Relaxed crystal structures

TmYO2(O2) (Cm), relaxed in r2SCAN:
{"group": "Cm", "cell": {"a": 6.715, "b": 3.679, "c": 6.113, "beta": 96.41}, "sites": [["Tm", "2a", 0, 0, 0], ["Y", "2a", 0.3686, 0, 0.4578], ["O", "2a", 0.0368, 0, 0.3699], ["O", "2a", 0.3302, 0, 0.0785], ["O", "2a", 0.5916, 0, 0.7884], ["O", "2a", 0.776, 0, 0.6784]]}
